Relaxed structures from a DFT study of SiH3(NEt2) adsorbed on bare Mo(110)

They can include metastable forms and reference structures, such as a clean host or a free molecule. Learned potentials proposed many of the starting structures, and made any amorphous part.

A slab (C4H13Mo64NSi), relaxed in r2SCAN+rVV10 with the first 32 atoms held:
83
Lattice="10.8912 0 0 -3.6304 10.2683 0 0 0 28" pbc="T T F"
Mo 0.908 1.284 5
Mo 3.63 1.284 5
Mo 6.353 1.284 5
Mo 9.076 1.284 5
Mo 0 3.851 5
Mo 2.723 3.851 5
Mo 5.446 3.851 5
Mo 8.168 3.851 5
Mo -0.908 6.418 5
Mo 1.815 6.418 5
Mo 4.538 6.418 5
Mo 7.261 6.418 5
Mo -1.815 8.985 5
Mo 0.908 8.985 5
Mo 3.63 8.985 5
Mo 6.353 8.985 5
Mo 0 0 7.223
Mo 2.723 0 7.223
Mo 5.446 0 7.223
Mo 8.168 0 7.223
Mo -0.908 2.567 7.223
Mo 1.815 2.567 7.223
Mo 4.538 2.567 7.223
Mo 7.261 2.567 7.223
Mo -1.815 5.134 7.223
Mo 0.908 5.134 7.223
Mo 3.63 5.134 7.223
Mo 6.353 5.134 7.223
Mo -2.723 7.701 7.223
Mo 0 7.701 7.223
Mo 2.723 7.701 7.223
Mo 5.446 7.701 7.223
Mo 3.623 1.262 9.432
Mo -0.003 3.854 9.449
Mo 5.433 3.859 9.435
Mo -0.906 6.416 9.45
Mo 7.279 6.43 9.433
Mo 0.91 8.982 9.449
Mo 3.627 8.985 9.449
Mo 0.903 1.288 9.465
Mo 6.35 1.287 9.458
Mo 9.075 1.282 9.454
Mo 2.73 3.844 9.464
Mo 8.165 3.852 9.458
Mo 1.828 6.409 9.455
Mo 4.544 6.414 9.466
Mo -1.815 8.984 9.464
Mo 6.349 8.987 9.464
Mo 0 0.001 11.595
Mo 8.17 0.009 11.598
Mo 4.553 2.543 11.637
Mo 7.291 2.544 11.602
Mo 1.796 2.564 11.571
Mo 9.973 2.563 11.599
Mo -1.798 5.121 11.595
Mo 0.876 5.136 11.582
Mo 6.377 5.123 11.636
Mo -2.72 7.698 11.58
Mo -0.007 7.7 11.582
Mo 2.704 7.726 11.598
Mo 5.448 7.723 11.567
Mo -0.904 10.262 11.578
Mo 1.832 10.258 11.589
Mo 3.561 5.187 11.686
H 4.301 2.563 13.44
H 6.269 5.338 13.435
Si 5.222 3.996 13.604
N 3.755 5.04 14.007
H 2.411 7.434 14.01
H 2.431 3.423 14.084
H 4.897 6.782 14.19
H 1.714 4.958 14.527
C 2.613 4.341 14.653
C 4.104 6.281 14.751
H 5.82 3.601 14.913
C 2.951 7.242 14.953
H 3.325 8.2 15.316
H 4.535 6.01 15.724
H 2.204 6.872 15.658
C 2.815 3.979 16.117
H 3.712 3.373 16.253
H 1.958 3.396 16.456
H 2.893 4.857 16.759

A slab (C4H13Mo64NSi), relaxed in r2SCAN+rVV10 with the first 32 atoms held:
83
Lattice="10.8912 0 0 -3.6304 10.2683 0 0 0 28" pbc="T T F"
Mo 0.908 1.284 5
Mo 3.63 1.284 5
Mo 6.353 1.284 5
Mo 9.076 1.284 5
Mo 0 3.851 5
Mo 2.723 3.851 5
Mo 5.446 3.851 5
Mo 8.168 3.851 5
Mo -0.908 6.418 5
Mo 1.815 6.418 5
Mo 4.538 6.418 5
Mo 7.261 6.418 5
Mo -1.815 8.985 5
Mo 0.908 8.985 5
Mo 3.63 8.985 5
Mo 6.353 8.985 5
Mo 0 0 7.223
Mo 2.723 0 7.223
Mo 5.446 0 7.223
Mo 8.168 0 7.223
Mo -0.908 2.567 7.223
Mo 1.815 2.567 7.223
Mo 4.538 2.567 7.223
Mo 7.261 2.567 7.223
Mo -1.815 5.134 7.223
Mo 0.908 5.134 7.223
Mo 3.63 5.134 7.223
Mo 6.353 5.134 7.223
Mo -2.723 7.701 7.223
Mo 0 7.701 7.223
Mo 2.723 7.701 7.223
Mo 5.446 7.701 7.223
Mo 6.35 1.283 9.447
Mo 2.718 3.838 9.444
Mo 8.17 3.848 9.449
Mo 3.652 8.992 9.437
Mo 6.374 9.001 9.432
Mo 0.907 1.286 9.466
Mo 3.631 1.283 9.454
Mo 9.073 1.286 9.459
Mo 0 3.852 9.462
Mo 5.434 3.859 9.464
Mo -0.912 6.422 9.452
Mo 1.816 6.402 9.453
Mo 4.518 6.421 9.455
Mo 7.256 6.42 9.46
Mo -1.813 8.978 9.459
Mo 0.911 8.98 9.453
Mo 5.434 0.016 11.587
Mo 8.162 0.01 11.583
Mo 4.542 2.548 11.576
Mo 1.812 2.563 11.592
Mo 7.267 2.558 11.591
Mo 9.976 2.561 11.596
Mo 0.902 5.128 11.566
Mo 6.382 5.097 11.578
Mo 9.077 5.128 11.591
Mo -2.701 7.689 11.603
Mo -0.034 7.711 11.609
Mo 2.649 7.724 11.636
Mo 5.46 7.695 11.634
Mo -0.912 10.262 11.588
Mo 7.255 10.267 11.582
Mo 3.639 5.103 11.685
H 5.755 7.197 13.384
H 2.353 7.589 13.433
Si 4.035 7.203 13.655
H 5.93 5.021 13.958
N 3.861 5.406 13.992
H 2.508 3.029 14.173
H 1.782 5.492 14.22
H 4.953 3.68 14.513
C 5.061 4.767 14.588
C 2.634 5.102 14.789
H 4.061 7.856 14.997
C 2.418 3.631 15.087
H 1.412 3.486 15.483
H 2.662 5.671 15.728
H 3.13 3.236 15.813
C 5.385 5.184 16.015
H 5.556 6.258 16.089
H 6.296 4.674 16.332
H 4.592 4.913 16.712

A slab (C4H13Mo64NSi), relaxed in r2SCAN+rVV10 with the first 32 atoms held:
83
Lattice="10.8912 0 0 -3.6304 10.2683 0 0 0 28" pbc="T T F"
Mo 0.908 1.284 5
Mo 3.63 1.284 5
Mo 6.353 1.284 5
Mo 9.076 1.284 5
Mo 0 3.851 5
Mo 2.723 3.851 5
Mo 5.446 3.851 5
Mo 8.168 3.851 5
Mo -0.908 6.418 5
Mo 1.815 6.418 5
Mo 4.538 6.418 5
Mo 7.261 6.418 5
Mo -1.815 8.985 5
Mo 0.908 8.985 5
Mo 3.63 8.985 5
Mo 6.353 8.985 5
Mo 0 0 7.223
Mo 2.723 0 7.223
Mo 5.446 0 7.223
Mo 8.168 0 7.223
Mo -0.908 2.567 7.223
Mo 1.815 2.567 7.223
Mo 4.538 2.567 7.223
Mo 7.261 2.567 7.223
Mo -1.815 5.134 7.223
Mo 0.908 5.134 7.223
Mo 3.63 5.134 7.223
Mo 6.353 5.134 7.223
Mo -2.723 7.701 7.223
Mo 0 7.701 7.223
Mo 2.723 7.701 7.223
Mo 5.446 7.701 7.223
Mo 0.885 1.267 9.434
Mo 2.731 3.845 9.427
Mo 8.171 3.848 9.449
Mo 4.546 6.443 9.436
Mo 0.911 8.983 9.449
Mo 3.617 1.279 9.458
Mo 6.345 1.289 9.454
Mo 9.071 1.286 9.451
Mo 0.004 3.85 9.461
Mo 5.446 3.864 9.456
Mo -0.905 6.416 9.455
Mo 1.818 6.415 9.461
Mo 7.267 6.414 9.466
Mo -1.809 8.98 9.467
Mo 3.626 8.988 9.452
Mo 6.352 8.985 9.467
Mo 8.164 0.003 11.589
Mo 10.883 0 11.577
Mo 1.78 2.556 11.625
Mo 7.285 2.562 11.604
Mo 9.951 2.579 11.597
Mo -1.801 5.134 11.6
Mo 0.886 5.146 11.614
Mo 6.376 5.131 11.575
Mo 3.627 5.164 11.625
Mo -2.723 7.703 11.595
Mo 0.004 7.686 11.601
Mo 2.701 7.725 11.597
Mo 5.444 7.707 11.578
Mo -0.894 10.25 11.578
Mo 1.827 10.248 11.604
Mo 4.611 2.521 11.653
H 2.012 2.209 13.382
H 3.927 5.071 13.408
H 4.473 2.63 13.485
Si 3.043 3.599 13.5
H 0.9 2.756 15.188
N 2.718 3.793 15.158
H 2.603 6.552 15.162
H 4.441 4.923 15.546
H 2.667 1.058 15.629
C 1.725 2.988 15.868
C 3.455 4.749 15.985
C 2.72 6.073 16.137
C 2.304 1.699 16.436
H 1.724 5.924 16.559
H 1.3 3.601 16.669
H 3.27 6.752 16.793
H 1.546 1.146 16.996
H 3.637 4.294 16.966
H 3.141 1.904 17.105

A slab (C4H13Mo64NSi), relaxed in r2SCAN+rVV10 with the first 32 atoms held:
83
Lattice="10.8912 0 0 -3.6304 10.2683 0 0 0 28" pbc="T T F"
Mo 0.908 1.284 5
Mo 3.63 1.284 5
Mo 6.353 1.284 5
Mo 9.076 1.284 5
Mo 0 3.851 5
Mo 2.723 3.851 5
Mo 5.446 3.851 5
Mo 8.168 3.851 5
Mo -0.908 6.418 5
Mo 1.815 6.418 5
Mo 4.538 6.418 5
Mo 7.261 6.418 5
Mo -1.815 8.985 5
Mo 0.908 8.985 5
Mo 3.63 8.985 5
Mo 6.353 8.985 5
Mo 0 0 7.223
Mo 2.723 0 7.223
Mo 5.446 0 7.223
Mo 8.168 0 7.223
Mo -0.908 2.567 7.223
Mo 1.815 2.567 7.223
Mo 4.538 2.567 7.223
Mo 7.261 2.567 7.223
Mo -1.815 5.134 7.223
Mo 0.908 5.134 7.223
Mo 3.63 5.134 7.223
Mo 6.353 5.134 7.223
Mo -2.723 7.701 7.223
Mo 0 7.701 7.223
Mo 2.723 7.701 7.223
Mo 5.446 7.701 7.223
Mo 6.358 1.282 9.441
Mo 9.073 1.29 9.448
Mo 2.706 3.835 9.43
Mo -0.897 6.418 9.444
Mo 4.553 6.42 9.437
Mo 6.362 9.003 9.433
Mo 0.912 1.285 9.459
Mo 3.634 1.278 9.457
Mo -0.003 3.854 9.458
Mo 5.438 3.851 9.453
Mo 8.162 3.858 9.459
Mo 1.818 6.416 9.459
Mo 7.269 6.423 9.456
Mo -1.812 8.982 9.457
Mo 0.91 8.985 9.454
Mo 3.63 8.983 9.461
Mo 5.434 0.02 11.582
Mo 8.157 0.029 11.607
Mo -0.887 2.531 11.579
Mo 1.813 2.549 11.577
Mo 4.547 2.558 11.579
Mo 7.26 2.569 11.618
Mo -1.79 5.126 11.62
Mo 0.876 5.143 11.596
Mo 3.601 5.098 11.617
Mo 0.018 7.694 11.59
Mo 2.702 7.737 11.63
Mo 5.459 7.724 11.633
Mo 8.169 7.689 11.583
Mo -3.62 10.244 11.587
Mo -0.916 10.266 11.597
Mo 6.385 5.139 11.678
H 4.206 8.682 12.711
H 7.673 4.214 12.756
H 3.37 5.274 13.434
Si 4.844 6.098 13.478
N 4.855 6.325 15.16
H 6.874 6.848 15.156
H 5.637 8.988 15.153
H 2.82 5.976 15.501
H 3.963 3.782 15.758
C 6.002 6.966 15.807
C 3.767 5.913 16.045
C 5.775 8.444 16.09
C 3.96 4.5 16.58
H 6.635 8.869 16.611
H 6.226 6.423 16.733
H 4.89 8.603 16.71
H 3.7 6.63 16.869
H 4.907 4.408 17.114
H 3.154 4.235 17.267

A slab (C4H13Mo64NSi), relaxed in r2SCAN+rVV10 with the first 32 atoms held:
83
Lattice="10.8912 0 0 -3.6304 10.2683 0 0 0 28" pbc="T T F"
Mo 0.908 1.284 5
Mo 3.63 1.284 5
Mo 6.353 1.284 5
Mo 9.076 1.284 5
Mo 0 3.851 5
Mo 2.723 3.851 5
Mo 5.446 3.851 5
Mo 8.168 3.851 5
Mo -0.908 6.418 5
Mo 1.815 6.418 5
Mo 4.538 6.418 5
Mo 7.261 6.418 5
Mo -1.815 8.985 5
Mo 0.908 8.985 5
Mo 3.63 8.985 5
Mo 6.353 8.985 5
Mo 0 0 7.223
Mo 2.723 0 7.223
Mo 5.446 0 7.223
Mo 8.168 0 7.223
Mo -0.908 2.567 7.223
Mo 1.815 2.567 7.223
Mo 4.538 2.567 7.223
Mo 7.261 2.567 7.223
Mo -1.815 5.134 7.223
Mo 0.908 5.134 7.223
Mo 3.63 5.134 7.223
Mo 6.353 5.134 7.223
Mo -2.723 7.701 7.223
Mo 0 7.701 7.223
Mo 2.723 7.701 7.223
Mo 5.446 7.701 7.223
Mo 3.623 1.284 9.446
Mo 6.354 1.274 9.447
Mo -0.004 3.833 9.437
Mo 5.439 3.845 9.442
Mo 7.264 6.432 9.447
Mo 6.36 9.001 9.439
Mo 0.912 1.28 9.459
Mo 9.082 1.283 9.452
Mo 2.717 3.848 9.451
Mo 8.169 3.85 9.455
Mo -0.889 6.412 9.452
Mo 1.833 6.411 9.461
Mo 4.539 6.407 9.464
Mo -1.812 8.985 9.453
Mo 0.903 8.984 9.462
Mo 3.646 8.986 9.456
Mo 5.422 0.047 11.589
Mo 8.175 0.001 11.612
Mo -0.872 2.533 11.573
Mo 7.279 2.546 11.609
Mo 1.823 2.579 11.591
Mo 4.538 2.579 11.572
Mo -1.812 5.127 11.599
Mo 0.925 5.121 11.59
Mo -2.691 7.677 11.577
Mo -0.025 7.725 11.617
Mo 2.676 7.696 11.632
Mo 5.467 7.707 11.635
Mo -3.626 10.263 11.584
Mo -0.892 10.261 11.596
Mo 3.692 5.117 11.708
Mo 6.358 5.099 11.66
H 7.655 4.205 12.734
H 3.082 9.507 12.704
C 1.221 6.677 13.37
H 5.233 7.741 13.535
H 0.893 5.629 13.64
Si 5.28 6.113 13.67
H 3.13 7.774 13.724
N 3.486 5.725 13.912
H 0.452 7.295 13.879
C 2.581 6.867 14.073
H 2.295 4.099 14.547
H 4.019 3.874 14.689
C 3.22 4.602 14.852
H 5.849 5.984 15.045
H 2.431 7.111 15.133
C 3.157 4.995 16.321
H 2.253 5.557 16.562
H 4.025 5.586 16.616
H 3.143 4.088 16.927

A slab (C4H13Mo64NSi), relaxed in rev-vdW-DF2 with the first 32 atoms held:
83
Lattice="10.9054 0 0 -3.6351 10.2817 0 0 0 28.0364" pbc="T T F"
Mo 0.909 1.286 5.007
Mo 3.635 1.286 5.007
Mo 6.361 1.286 5.007
Mo 9.088 1.286 5.007
Mo 0 3.856 5.007
Mo 2.727 3.856 5.007
Mo 5.453 3.856 5.007
Mo 8.179 3.856 5.007
Mo -0.909 6.426 5.007
Mo 1.817 6.426 5.007
Mo 4.544 6.426 5.007
Mo 7.27 6.426 5.007
Mo -1.817 8.997 5.007
Mo 0.909 8.997 5.007
Mo 3.635 8.997 5.007
Mo 6.361 8.997 5.007
Mo 0 0 7.232
Mo 2.727 0 7.232
Mo 5.453 0 7.232
Mo 8.179 0 7.232
Mo -0.909 2.57 7.232
Mo 1.817 2.57 7.232
Mo 4.544 2.57 7.232
Mo 7.27 2.57 7.232
Mo -1.817 5.141 7.232
Mo 0.909 5.141 7.232
Mo 3.635 5.141 7.232
Mo 6.361 5.141 7.232
Mo -2.727 7.711 7.232
Mo 0 7.711 7.232
Mo 2.727 7.711 7.232
Mo 5.453 7.711 7.232
Mo 3.628 1.265 9.442
Mo 5.439 3.865 9.448
Mo 7.287 6.438 9.443
Mo 0.905 1.29 9.475
Mo 6.358 1.289 9.468
Mo 9.087 1.284 9.463
Mo 2.735 3.849 9.477
Mo -0.003 3.858 9.459
Mo 8.175 3.857 9.468
Mo -0.908 6.426 9.46
Mo 1.833 6.416 9.467
Mo 4.551 6.42 9.478
Mo -1.818 8.997 9.474
Mo 0.91 8.994 9.459
Mo 3.632 8.998 9.46
Mo 6.358 8.999 9.473
Mo 0 0.001 11.608
Mo 8.179 0.007 11.612
Mo 4.558 2.545 11.65
Mo 7.305 2.544 11.61
Mo 1.798 2.566 11.584
Mo 9.988 2.568 11.613
Mo -1.801 5.132 11.607
Mo 0.878 5.143 11.595
Mo 6.387 5.132 11.648
Mo -2.724 7.709 11.595
Mo -0.007 7.711 11.596
Mo 2.709 7.737 11.608
Mo 5.457 7.734 11.58
Mo -0.906 10.276 11.593
Mo 1.831 10.271 11.602
Mo 3.562 5.197 11.708
H 4.315 2.553 13.463
H 6.298 5.341 13.459
Si 5.249 3.989 13.63
N 3.773 5.04 14.037
H 2.441 3.418 14.102
H 2.446 7.473 14.053
H 4.924 6.79 14.21
H 1.727 4.958 14.575
C 2.632 4.333 14.687
C 4.13 6.284 14.784
H 5.857 3.586 14.943
C 2.978 7.25 15.003
H 3.362 8.203 15.393
H 2.22 6.869 15.702
H 4.576 6.008 15.758
C 2.844 3.949 16.15
H 3.738 3.322 16.274
H 1.974 3.37 16.492
H 2.941 4.824 16.808

A slab (C4H13Mo64NSi), relaxed in vdW-DF2 with the first 32 atoms held:
83
Lattice="11.1831 0 0 -3.7277 10.5435 0 0 0 28.7504" pbc="T T F"
Mo 0.932 1.318 5.134
Mo 3.727 1.318 5.134
Mo 6.523 1.318 5.134
Mo 9.319 1.318 5.134
Mo 0 3.954 5.134
Mo 2.796 3.954 5.134
Mo 5.592 3.954 5.134
Mo 8.387 3.954 5.134
Mo -0.932 6.59 5.134
Mo 1.864 6.59 5.134
Mo 4.66 6.59 5.134
Mo 7.456 6.59 5.134
Mo -1.864 9.226 5.134
Mo 0.932 9.226 5.134
Mo 3.727 9.226 5.134
Mo 6.523 9.226 5.134
Mo 0 0 7.417
Mo 2.796 0 7.417
Mo 5.592 0 7.417
Mo 8.387 0 7.417
Mo -0.932 2.636 7.417
Mo 1.864 2.636 7.417
Mo 4.66 2.636 7.417
Mo 7.456 2.636 7.417
Mo -1.864 5.272 7.417
Mo 0.932 5.272 7.417
Mo 3.727 5.272 7.417
Mo 6.523 5.272 7.417
Mo -2.796 7.907 7.417
Mo 0 7.907 7.417
Mo 2.796 7.907 7.417
Mo 5.592 7.907 7.417
Mo 0.929 1.323 9.716
Mo 3.723 1.298 9.685
Mo 6.517 1.323 9.712
Mo 9.321 1.315 9.703
Mo 2.81 3.949 9.73
Mo -0.004 3.957 9.7
Mo 5.576 3.965 9.705
Mo 8.38 3.959 9.712
Mo -0.932 6.59 9.703
Mo 1.88 6.579 9.709
Mo 4.669 6.578 9.73
Mo 7.472 6.6 9.686
Mo -1.865 9.226 9.717
Mo 0.932 9.225 9.702
Mo 3.724 9.228 9.701
Mo 6.519 9.227 9.716
Mo 0 0.001 11.902
Mo 8.386 0.006 11.908
Mo 1.846 2.624 11.874
Mo 7.505 2.601 11.896
Mo 10.244 2.635 11.907
Mo -1.856 5.265 11.901
Mo 0.902 5.275 11.89
Mo -2.794 7.908 11.89
Mo -0.004 7.907 11.892
Mo 2.78 7.932 11.896
Mo 5.602 7.93 11.873
Mo -0.932 10.538 11.888
Mo 1.873 10.538 11.898
Mo 4.683 2.61 11.965
Mo 3.626 5.346 12.028
Mo 6.549 5.255 11.966
H 4.507 2.65 13.815
H 6.429 5.408 13.81
Si 5.404 4.074 14.008
H 2.576 3.485 14.545
N 3.934 5.103 14.486
H 5.058 6.88 14.694
H 2.591 7.568 14.656
H 1.908 4.994 15.123
C 2.798 4.359 15.157
H 6.074 3.627 15.261
C 4.301 6.349 15.271
C 3.138 7.305 15.568
H 3.536 8.229 15.994
H 4.776 6.05 16.215
H 2.419 6.89 16.277
C 3.064 3.895 16.603
H 3.941 3.247 16.66
H 2.2 3.324 16.95
H 3.209 4.73 17.291

A slab (C4H13Mo64NSi), relaxed in rev-vdW-DF2 with the first 32 atoms held:
83
Lattice="10.9054 0 0 -3.6351 10.2817 0 0 0 28.0364" pbc="T T F"
Mo 0.909 1.286 5.007
Mo 3.635 1.286 5.007
Mo 6.361 1.286 5.007
Mo 9.088 1.286 5.007
Mo 0 3.856 5.007
Mo 2.727 3.856 5.007
Mo 5.453 3.856 5.007
Mo 8.179 3.856 5.007
Mo -0.909 6.426 5.007
Mo 1.817 6.426 5.007
Mo 4.544 6.426 5.007
Mo 7.27 6.426 5.007
Mo -1.817 8.997 5.007
Mo 0.909 8.997 5.007
Mo 3.635 8.997 5.007
Mo 6.361 8.997 5.007
Mo 0 0 7.232
Mo 2.727 0 7.232
Mo 5.453 0 7.232
Mo 8.179 0 7.232
Mo -0.909 2.57 7.232
Mo 1.817 2.57 7.232
Mo 4.544 2.57 7.232
Mo 7.27 2.57 7.232
Mo -1.817 5.141 7.232
Mo 0.909 5.141 7.232
Mo 3.635 5.141 7.232
Mo 6.361 5.141 7.232
Mo -2.727 7.711 7.232
Mo 0 7.711 7.232
Mo 2.727 7.711 7.232
Mo 5.453 7.711 7.232
Mo -0.004 3.838 9.447
Mo 6.368 9.014 9.45
Mo 0.914 1.281 9.471
Mo 3.628 1.286 9.457
Mo 6.362 1.275 9.457
Mo 9.094 1.285 9.461
Mo 2.72 3.855 9.463
Mo 5.446 3.851 9.452
Mo 8.179 3.856 9.465
Mo -0.889 6.421 9.463
Mo 1.836 6.419 9.47
Mo 4.546 6.416 9.476
Mo 7.271 6.44 9.46
Mo -1.814 8.996 9.464
Mo 0.904 8.996 9.473
Mo 3.652 8.998 9.467
Mo 8.187 -0.001 11.626
Mo 5.428 0.051 11.604
Mo -0.875 2.538 11.586
Mo 1.826 2.579 11.606
Mo 4.542 2.582 11.588
Mo 7.29 2.55 11.62
Mo -1.813 5.134 11.61
Mo 0.929 5.127 11.602
Mo -2.695 7.692 11.592
Mo -0.028 7.738 11.631
Mo 2.679 7.703 11.634
Mo 5.476 7.719 11.648
Mo -3.629 10.275 11.6
Mo -0.894 10.275 11.614
Mo 3.698 5.123 11.722
Mo 6.37 5.104 11.673
H 3.088 9.556 12.744
H 7.662 4.214 12.761
C 1.221 6.689 13.379
H 5.236 7.753 13.556
H 0.888 5.633 13.653
Si 5.3 6.118 13.696
H 3.145 7.791 13.714
N 3.489 5.732 13.928
H 0.446 7.313 13.89
C 2.586 6.883 14.079
H 2.275 4.112 14.565
H 4.009 3.863 14.703
C 3.214 4.607 14.872
H 5.866 6.001 15.085
H 2.437 7.147 15.143
C 3.159 4.996 16.347
H 2.27 5.594 16.591
H 4.054 5.556 16.652
H 3.108 4.08 16.952

A slab (C4H13Mo64NSi), relaxed in vdW-DF2 with the first 32 atoms held:
83
Lattice="11.1831 0 0 -3.7277 10.5435 0 0 0 28.7504" pbc="T T F"
Mo 0.932 1.318 5.134
Mo 3.727 1.318 5.134
Mo 6.523 1.318 5.134
Mo 9.319 1.318 5.134
Mo 0 3.954 5.134
Mo 2.796 3.954 5.134
Mo 5.592 3.954 5.134
Mo 8.387 3.954 5.134
Mo -0.932 6.59 5.134
Mo 1.864 6.59 5.134
Mo 4.66 6.59 5.134
Mo 7.456 6.59 5.134
Mo -1.864 9.226 5.134
Mo 0.932 9.226 5.134
Mo 3.727 9.226 5.134
Mo 6.523 9.226 5.134
Mo 0 0 7.417
Mo 2.796 0 7.417
Mo 5.592 0 7.417
Mo 8.387 0 7.417
Mo -0.932 2.636 7.417
Mo 1.864 2.636 7.417
Mo 4.66 2.636 7.417
Mo 7.456 2.636 7.417
Mo -1.864 5.272 7.417
Mo 0.932 5.272 7.417
Mo 3.727 5.272 7.417
Mo 6.523 5.272 7.417
Mo -2.796 7.907 7.417
Mo 0 7.907 7.417
Mo 2.796 7.907 7.417
Mo 5.592 7.907 7.417
Mo 0.939 1.308 9.711
Mo 3.723 1.316 9.704
Mo 6.523 1.311 9.701
Mo 9.31 1.308 9.717
Mo -0.012 3.924 9.675
Mo 2.77 3.957 9.704
Mo 5.583 3.956 9.705
Mo 8.372 3.967 9.714
Mo -0.907 6.577 9.726
Mo 1.863 6.577 9.723
Mo 4.677 6.573 9.702
Mo 7.45 6.603 9.711
Mo -1.845 9.215 9.723
Mo 0.909 9.233 9.699
Mo 3.745 9.227 9.71
Mo 6.535 9.238 9.69
Mo 2.794 7.981 11.783
Mo 8.434 0.024 11.911
Mo 5.575 0.053 11.907
Mo -0.877 2.619 11.879
Mo 1.84 2.652 11.892
Mo 4.623 2.662 11.872
Mo 9.305 5.228 11.898
Mo -2.786 7.896 11.884
Mo -3.723 10.54 11.895
Mo -0.887 10.523 11.912
Mo 7.438 2.628 11.965
Mo 3.741 5.241 12.003
Mo 0.928 5.303 11.976
Mo 6.479 5.26 12.008
Mo -0.031 7.88 11.975
Mo 5.603 7.917 11.969
H 7.131 0.896 13.064
H 7.799 4.33 13.082
H 5.199 7.878 13.922
C 1.034 6.53 14.001
Si 5.297 6.285 14.078
H 2.822 7.798 14.085
H 0.414 7.43 14.217
N 3.496 5.798 14.292
C 2.454 6.858 14.536
H 0.553 5.755 14.612
H 2.375 4.092 14.9
H 4.112 3.899 14.976
C 3.3 4.595 15.198
H 5.881 6.173 15.448
H 2.421 7.093 15.608
C 3.274 4.894 16.71
H 2.377 5.439 17.009
H 4.15 5.463 17.025
H 3.275 3.944 17.25
